Relaxed point defects in YTaO4 (I41/amd)

Each is one defect in a periodic cell, named by the atoms that it adds and removes. Nearby atoms may have rearranged, and its site needn't be the most stable one. Unless it was free, the lattice is the bulk crystal's, which may come from another functional.

Zr in place of one Y atom (O32Ta8Y7Zr, charge -1), loosely relaxed in r2SCAN:
48
Lattice="0 7.2508 -6.6701 7.2508 0 -6.6701 -7.2508 0 -6.6701" pbc="T T T"
O 1.42 5.546 -16.965
O -1.434 5.535 -16.938
O 0.029 3.348 -15.872
Ta -0.004 5.26 -15.777
O -3.609 6.813 -15.327
O 3.613 6.82 -15.329
O 0.007 6.768 -14.533
Y -0.009 1.873 -14.205
Ta -3.532 5.418 -14.127
Ta 3.57 5.421 -14.128
O -4.966 5.409 -12.96
O 4.988 5.412 -12.936
O 2.15 5.482 -12.916
O -2.167 5.527 -12.836
Zr -0.018 5.581 -12.709
O -0.011 3.411 -12.142
O -0.003 0.549 -11.993
O -3.663 3.214 -11.297
O 3.655 3.221 -11.306
Ta -0.008 2.008 -10.865
Y 3.622 5.448 -10.787
Y -3.627 5.457 -10.786
O -1.437 5.442 -10.265
O 1.425 5.447 -10.316
O -1.409 1.907 -9.662
O 1.4 1.917 -9.673
Y -3.631 1.784 -9.182
Y 3.621 1.783 -9.185
Ta 0.01 5.507 -9.127
O -3.681 4.015 -8.66
O 3.678 4.012 -8.662
O 0.012 4.05 -7.999
O 0.008 6.835 -7.798
Y -0.004 1.809 -7.448
O -2.26 1.754 -7.061
O 2.25 1.758 -7.068
O -5.045 1.894 -7.062
O 5.033 1.895 -7.054
Ta -3.65 1.815 -5.841
Ta 3.633 1.813 -5.84
Y 0.013 5.504 -5.768
O -0.005 0.465 -5.426
O 0.007 3.217 -5.428
O -3.759 0.409 -4.652
O 3.744 0.395 -4.664
Ta 0.003 1.856 -4.1
O -1.505 1.4 -3.105
O 1.509 1.372 -3.117

Zr in place of one Y atom (O32Ta8Y7Zr, charge -3), loosely relaxed in r2SCAN:
48
Lattice="0 7.2508 -6.6701 7.2508 0 -6.6701 -7.2508 0 -6.6701" pbc="T T T"
O -1.328 5.588 -17.164
O 1.466 5.543 -16.968
Ta -0.01 5.377 -15.888
O -3.536 6.61 -15.395
O 3.649 6.762 -15.441
O -0.066 3.711 -15.152
O -0.061 6.582 -14.45
Y 0.004 1.619 -14.18
Ta 3.559 5.456 -14.136
Ta -3.582 5.147 -14.034
O 1.999 5.463 -13.119
O -2.094 5.495 -12.961
O 4.916 5.533 -12.886
O -4.949 5.503 -12.843
Zr -0.024 5.525 -12.442
O -0.057 3.489 -12.288
O 0.024 0.783 -12.103
O 3.548 3.278 -11.477
O -3.626 3.159 -10.993
Y -3.612 5.376 -10.806
Ta -0.025 2.198 -10.728
Y 3.664 5.563 -10.748
O 1.337 5.523 -10.594
O -1.331 5.553 -10.512
O 1.372 1.754 -9.611
O -1.342 1.728 -9.518
Ta 0.033 5.168 -9.311
Y -3.626 1.667 -9.241
Y 3.605 1.825 -9.193
O 3.554 4.057 -8.983
O -3.562 3.972 -8.534
O -0.048 6.606 -7.929
O 0.046 4.06 -7.667
Y 0.01 1.849 -7.529
O 4.996 1.695 -7.193
O -4.986 1.729 -7.134
O 2.22 1.758 -7.089
O -2.15 1.74 -6.951
Ta 3.655 2.07 -5.97
Ta -3.639 1.775 -5.866
Y -0.01 5.542 -5.907
O 0.043 0.445 -5.451
O 0.081 3.309 -5.159
O -3.676 0.436 -4.586
O 3.639 0.6 -4.614
Ta 0.015 1.778 -4.139
O -1.491 1.638 -3.108
O 1.361 1.537 -2.903

Zr in place of one Y atom (O32Ta8Y7Zr, charge -2, atomic moments summing to 0.7 μB), loosely relaxed in r2SCAN:
48
Lattice="0 7.2508 -6.6701 7.2508 0 -6.6701 -7.2508 0 -6.6701" pbc="T T T"
O 1.315 5.547 -17.074
O 0.067 3.341 -15.839
Ta -0.118 5.24 -15.828
O -3.483 6.78 -15.346
O 3.481 6.833 -15.318
O 0.14 6.827 -14.666
Y -0.032 1.816 -14.217
Ta -3.23 5.378 -14.17
Ta 3.557 5.408 -14.14
O -4.739 5.339 -12.96
O 5.035 5.42 -13.031
O 2.171 5.47 -12.887
Zr -0.135 5.58 -12.921
O -2.175 5.684 -12.525
O -0.054 3.428 -12.259
O 0.003 0.596 -11.984
O 3.657 3.235 -11.384
O -3.643 3.166 -11.25
Ta -0.015 2.078 -10.906
Y 3.556 5.427 -10.791
Y -3.689 5.465 -10.82
O 5.807 5.496 -10.439
O 1.361 5.391 -10.278
O -1.617 5.345 -9.89
O -1.395 1.959 -9.676
O 1.397 2.024 -9.719
Y -3.622 1.763 -9.188
Y 3.605 1.771 -9.192
Ta -0.006 5.464 -9.038
O 3.711 3.996 -8.723
O -3.821 3.948 -8.604
O 0.101 4.05 -7.858
O 0.082 6.83 -7.756
Y 0.007 1.8 -7.465
O -2.256 1.713 -7.07
O -5.065 1.823 -7.063
O 2.236 1.783 -7.068
O 5.018 1.859 -7.041
Ta -3.66 1.791 -5.857
Ta 3.615 1.802 -5.833
Y 0.117 5.466 -5.763
O -0.024 0.458 -5.471
O 0.022 3.192 -5.378
O 3.72 0.376 -4.669
O -3.793 0.471 -4.574
Ta 0.008 1.803 -4.107
O 1.518 1.33 -3.135
O -1.479 1.373 -3.056

Zr in place of one Y atom (O32Ta8Y7Zr, atomic moments summing to 0.7 μB), loosely relaxed in r2SCAN:
48
Lattice="0 7.2508 -6.6701 7.2508 0 -6.6701 -7.2508 0 -6.6701" pbc="T T T"
O -1.38 5.577 -16.996
O 1.38 5.58 -17.005
Ta 0.003 5.321 -15.789
O 0.003 3.45 -15.647
O -3.623 6.815 -15.353
O 3.622 6.815 -15.353
O -0.003 6.691 -14.444
Y -0.004 1.727 -14.198
Ta -3.564 5.431 -14.132
Ta 3.568 5.43 -14.134
O 2.105 5.447 -12.981
O -2.112 5.45 -12.962
O -4.977 5.416 -12.936
O 4.976 5.416 -12.929
Zr 0 5.614 -12.47
O -0.003 0.556 -12.065
O -0.003 3.417 -12.09
O -3.668 3.216 -11.287
O 3.663 3.219 -11.287
Ta -0.003 1.974 -10.873
Y -3.648 5.449 -10.788
Y 3.651 5.449 -10.787
O -1.377 5.472 -10.423
O 1.371 5.475 -10.443
O -1.4 1.852 -9.667
O 1.4 1.854 -9.678
Y -3.623 1.794 -9.173
Y 3.621 1.794 -9.172
Ta 0.003 5.454 -9.183
O -3.664 4.044 -8.691
O 3.668 4.044 -8.688
O 0.004 3.996 -8.062
O 0.002 6.763 -7.856
Y -0.004 1.784 -7.459
O -2.246 1.775 -7.065
O 2.241 1.774 -7.069
O -5.035 1.882 -7.048
O 5.03 1.883 -7.047
Ta -3.633 1.821 -5.836
Ta 3.626 1.819 -5.838
Y 0.001 5.496 -5.776
O -0.002 0.497 -5.363
O 0 3.256 -5.38
O -3.694 0.394 -4.667
O 3.692 0.391 -4.669
Ta -0.001 1.896 -4.066
O -1.473 1.456 -3.03
O 1.474 1.451 -3.037
